Relaxed structures from a DFT study of the gas-phase reaction Ru(tmm)(CO)2 + Si(OH)3(Si(OH)3) → Ru(Si(OH)3)2(tmm)(CO)2; second reactant: a molecular model of an oxygen vacancy, surface modeled: silica, tmm: trimethylenemethane

They can include metastable forms and fragments. Learned potentials proposed many of the starting structures.

A free molecule (6 C, 12 H, 8 O, 1 Ru and 2 Si atoms, singlet), relaxed in ωB97X-D3(BJ):
29
pbc="F F F"
Ru 0.559 0.553 -0.374
C -1.158 0.575 -1.745
H -1.52 1.577 -1.988
H -1.932 -0.175 -1.569
C 0.084 0.136 -2.333
C 0.543 -1.125 -1.804
H -0.197 -1.911 -1.649
H 1.542 -1.475 -2.076
C 1.088 1.139 -2.462
H 0.79 2.158 -2.721
H 2.098 0.843 -2.759
C 2.376 0.435 0.251
O 3.466 0.411 0.58
C 0.542 2.386 0.23
O 0.613 3.48 0.538
O 1.885 -2.421 0.486
H 2.476 -2.6 1.226
Si 0.59 -1.474 0.922
O -0.754 -2.443 0.662
H -0.653 -3.338 1.006
O 0.841 -1.301 2.54
H 0.371 -0.543 2.925
O -2.204 2.099 0.796
H -3.073 1.947 0.412
Si -1.357 0.7 1.082
O -2.536 -0.441 1.007
H -2.196 -1.348 0.913
O -0.81 0.902 2.65
H -1.475 1.254 3.254

The reactants' complex (6 C, 12 H, 8 O, 1 Ru and 2 Si atoms, singlet), relaxed in ωB97X-D3(BJ):
29
pbc="F F F"
Ru -0.314 -0.222 -1.285
C 0.432 -1.254 -2.996
H -0.255 -1.316 -3.846
H 0.986 -2.175 -2.79
C 1.097 0.009 -2.746
C 0.246 1.144 -2.933
H 0.607 2.124 -2.601
H -0.433 1.154 -3.791
C 1.883 0.005 -1.544
H 2.294 0.961 -1.198
H 2.508 -0.872 -1.347
C -0.349 -1.75 -0.175
O -0.345 -2.744 0.403
C -2.165 -0.343 -1.728
O -3.25 -0.453 -2.071
O -1.424 2.236 2.651
H -0.741 2.442 3.301
Si -1.092 0.933 1.706
O -2.512 0.164 1.421
H -3.155 0.163 2.137
O -0.565 1.454 0.201
H -1.062 2.171 -0.208
Si 0.681 -0.24 2.647
O 1.064 0.778 3.883
H 1.679 0.468 4.556
O 0.273 -1.672 3.336
H 0.254 -2.437 2.75
O 1.924 -0.437 1.606
H 1.734 -0.289 0.665
